Relaxed crystal structures

(NH4)2HAsO4 (P21/c), relaxed in r2SCAN+rVV10:
{"group": "P2_1/c", "cell": {"a": 10.895, "b": 6.826, "c": 7.956, "beta": 109.16}, "sites": [["N", "4e", 0.0499, 0.1149, 0.2073], ["N", "4e", 0.3772, 0.1159, 0.1545], ["H", "4e", 0.0014, 0.1201, 0.2995], ["H", "4e", 0.0166, 0.6633, 0.4119], ["H", "4e", 0.084, -0.0236, 0.1948], ["H", "4e", 0.1259, 0.2163, 0.2445], ["H", "4e", 0.3277, 0.6197, 0.9424], ["H", "4e", 0.3238, 0.1094, 0.0193], ["H", "4e", 0.333, 0.2142, 0.2152], ["H", "4e", 0.3808, -0.0216, 0.2113], ["H", "4e", 0.4707, 0.1646, 0.1683], ["As", "4e", 0.2523, 0.6036, 0.1844], ["O", "4e", 0.1135, 0.7314, 0.108], ["O", "4e", 0.2375, 0.1008, 0.7928], ["O", "4e", 0.2976, 0.5141, 0.0087], ["O", "4e", 0.3741, 0.7543, 0.8119]]}

Be4As2Te (I-4m2), relaxed in r2SCAN+rVV10:
{"group": "I-4m2", "cell": {"a": 3.776, "c": 16.447}, "sites": [["Te", "2a", 0, 0, 0], ["Be", "4f", 0, 0.5, 0.0885], ["Be", "2c", 0, 0.5, 0.25], ["Be", "2d", 0, 0.5, 0.75], ["As", "4e", 0, 0, 0.3308]]}

BeAs2 (C2/c), relaxed in r2SCAN+rVV10:
{"group": "C2/c", "cell": {"a": 10.663, "b": 10.66, "c": 8.343, "beta": 108.62}, "sites": [["As", "4e", 0, 0.9251, 0.25], ["As", "4e", 0, 0.45, 0.25], ["As", "8f", 0.7378, 0.1878, 0.2503], ["As", "8f", 0.8309, 0.0627, 0.0725], ["As", "8f", 0.0799, 0.3125, 0.0704], ["Be", "8f", 0.0825, 0.8138, 0.0754], ["Be", "8f", 0.33, 0.0611, 0.0758]]}

Be3As2 (P63/mmc), relaxed in r2SCAN+rVV10:
{"group": "P6_3/mmc", "cell": {"a": 3.731, "c": 12.648}, "sites": [["As", "2a", 0, 0, 0], ["As", "2c", "1/3", "2/3", 0.25], ["Be", "2b", 0, 0, 0.25], ["Be", "4f", "1/3", "2/3", 0.0731]]}
